Relaxed crystal structures

CdS (P63/mmc), relaxed in r2SCAN+D4:
{"group": "P6_3/mmc", "cell": {"a": 4.395, "c": 5.713}, "sites": [["Cd", "2c", "1/3", "2/3", 0.25], ["S", "2d", "1/3", "2/3", 0.75]]}

ZnS (Pnma), relaxed in r2SCAN+D4:
{"group": "Pnma", "cell": {"a": 6.298, "b": 3.925, "c": 6.65}, "sites": [["Zn", "4c", 0.1551, 0.25, 0.6057], ["S", "4c", 0.7727, 0.25, 0.5698]]}

HgS (Pnma), relaxed in r2SCAN+D4:
{"group": "Pnma", "cell": {"a": 7.973, "b": 3.967, "c": 6.298}, "sites": [["Hg", "4c", 0.2206, 0.25, 0.0595], ["S", "4c", 0.4057, 0.25, 0.7505]]}

SiS (Pnma), relaxed in r2SCAN+D4:
{"group": "Pnma", "cell": {"a": 3.936, "b": 3.313, "c": 13.676}, "sites": [["Si", "4c", 0.2424, 0.25, 0.298], ["S", "4c", 0.2521, 0.75, 0.3983]]}

GeS (Pnma), relaxed in r2SCAN+D4:
{"group": "Pnma", "cell": {"a": 4.311, "b": 3.633, "c": 10.718}, "sites": [["Ge", "4c", 0.1071, 0.25, 0.1337], ["S", "4c", 0.248, 0.25, 0.9115]]}
